Relaxed surfaces of Cu2ZnSnS4 (I-4)

Miller indices refer to the conventional cell with roughly a = 5.3 Å, c = 10.7 Å. A slab's termination, or an adsorbate's site, needn't be the most stable one. Unless it was free, the lattice is the bulk crystal's, which may come from another functional.

A (101) slab (12 Cu, 24 S, 6 Sn and 6 Zn atoms), relaxed in r2SCAN with the first 22 atoms held:
48
Lattice="6.6286 0 0 -2.208 9.8827 0 0 0 28.8042" pbc="T T F"
S 2.259 0.556 11.434
S 4.469 5.498 11.434
Cu 1.104 2.471 11.981
Cu 3.314 7.412 11.981
S 5.535 2.018 12.498
S 1.117 6.959 12.498
Zn 4.418 3.954 13.192
Zn 0 8.895 13.192
S 2.231 3.365 13.779
S 4.441 8.306 13.779
Sn 5.522 0.495 14.402
Sn 1.104 5.436 14.402
S 5.438 4.934 15.056
S 1.019 9.875 15.056
Cu 2.208 1.977 15.612
Cu 4.418 6.919 15.612
S 0.049 1.545 16.275
S 2.259 6.486 16.275
Cu 5.522 3.46 16.823
Cu 1.104 8.401 16.823
S 3.325 3.007 17.339
S -1.093 7.948 17.339
S 0.993 0.825 7.562
S 3.269 5.954 7.613
Cu 2.942 1.531 7.983
Zn 0.233 2.588 8.751
S -0.036 7.237 8.803
Zn 2.201 7.516 8.808
S 4.573 2.463 8.95
Sn 3.378 4.555 9.506
Sn -1.062 9.247 9.602
S 3.223 8.938 10.24
S 1.087 3.997 10.25
Cu -0.021 5.999 10.745
Cu 4.378 1.034 10.789
Zn 2.274 4.944 18.1
Zn -2.177 9.869 18.067
S 0.037 4.406 18.562
S 2.239 9.362 18.569
Sn -1.148 6.43 19.312
Sn 3.424 1.595 19.369
S 1.039 1.108 19.861
S 3.22 5.914 19.953
Cu 1.859 7.692 19.977
Cu -0.441 2.842 20.052
Cu -0.624 9.141 20.768
S 4.437 2.426 21.284
S 0.073 7.205 21.253

A (213) slab (12 Cu, 24 S, 6 Sn and 6 Zn atoms), relaxed in r2SCAN with the first 18 atoms held:
48
Lattice="6.6286 0 0 2.2103 11.9006 0 0 0 26.1177" pbc="T T F"
S 2.259 10.134 10.937
Zn 2.208 2.052 11.16
S 3.325 0.001 11.314
Sn 5.522 3.899 11.663
S 6.649 1.753 11.936
Cu 2.208 5.745 12.166
S 3.227 3.706 12.465
Cu 5.522 7.592 12.668
S 6.677 5.62 12.947
Zn 2.208 9.439 13.171
S 3.325 7.388 13.324
Sn 5.522 11.285 13.673
S 6.649 9.14 13.947
Cu 6.626 1.232 14.176
S 3.227 11.093 14.475
Cu 3.312 3.078 14.678
S 4.467 1.106 14.957
Zn 6.626 4.925 15.181
Sn 1.151 1.126 7.096
S 7.616 9.022 7.268
Zn 6.51 10.956 7.712
S 4.292 10.818 7.821
S 5.526 0.853 8.373
Cu 4.379 2.69 8.718
S 2.184 2.681 8.927
Cu 1.091 4.559 9.212
S 5.496 4.574 9.263
Sn 7.742 8.5 9.536
Zn 4.444 6.553 9.693
S 2.206 6.329 9.91
Cu 4.355 10.418 10.035
S 5.468 8.366 10.496
Cu 5.545 0.228 10.579
S 1.11 2.872 15.347
Sn 3.376 6.872 15.722
S 4.445 4.661 15.924
Cu 6.557 8.815 16.261
S 7.634 6.676 16.4
Cu 3.246 10.422 16.729
S 4.467 8.513 17.045
Zn 4.438 0.333 17.264
S 7.762 10.264 17.36
Sn 1.069 2.162 17.745
S 2.216 0.061 17.949
Cu 4.053 3.674 17.871
Cu 1.563 5.337 17.956
S 5.416 2.034 18.517
S 2.237 3.748 19.179

A (123) slab (12 Cu, 24 S, 6 Sn and 6 Zn atoms), relaxed in r2SCAN with the first 18 atoms held:
48
Lattice="6.6286 0 0 -2.2103 11.9006 0 0 0 26.1565" pbc="T T F"
Cu -0.002 6.155 10.976
S 2.185 2.326 11.16
Cu 3.312 4.308 11.478
S 5.607 0.375 11.694
Zn -0.002 2.462 11.981
S -0.053 10.381 12.249
Sn 3.312 0.615 12.483
S 3.299 8.666 12.819
Cu 4.416 10.669 12.986
S -0.025 6.84 13.171
Cu 1.102 8.822 13.488
S 3.397 4.889 13.704
Zn 4.416 6.976 13.991
S -0.053 2.994 14.259
Sn 1.102 5.129 14.493
S 3.299 1.279 14.83
Cu 4.416 3.282 14.996
S 4.393 11.354 15.181
S 4.377 5.018 7.076
S 1.167 3.187 7.586
S 4.344 1.291 8.189
Zn 2.453 4.866 8.302
Cu 5.148 6.594 8.262
Sn 5.549 3.32 8.456
S -1.141 11.568 8.696
Cu 2.208 1.554 8.918
S 2.205 9.745 9.088
Cu 3.386 11.736 9.399
S -0.98 7.901 9.845
Zn 0.04 10.101 9.881
S 2.153 5.913 10.291
Sn 3.277 8.113 10.445
S 5.519 4.141 10.793
Cu 1.078 1.453 15.567
S 1.152 9.484 15.704
Zn 2.261 11.572 16.118
S 4.4 7.526 16.275
Cu 2.188 7.687 16.434
Sn -1.116 9.721 16.641
S 1.141 5.756 16.891
Cu 5.532 5.747 16.951
S 4.501 3.832 17.248
Zn 2.286 3.814 17.478
S 1.124 1.947 17.806
S 4.427 0.118 18.344
Cu 2.22 0.099 18.486
S -1.208 10.242 18.92
Sn 5.481 2.263 19.105
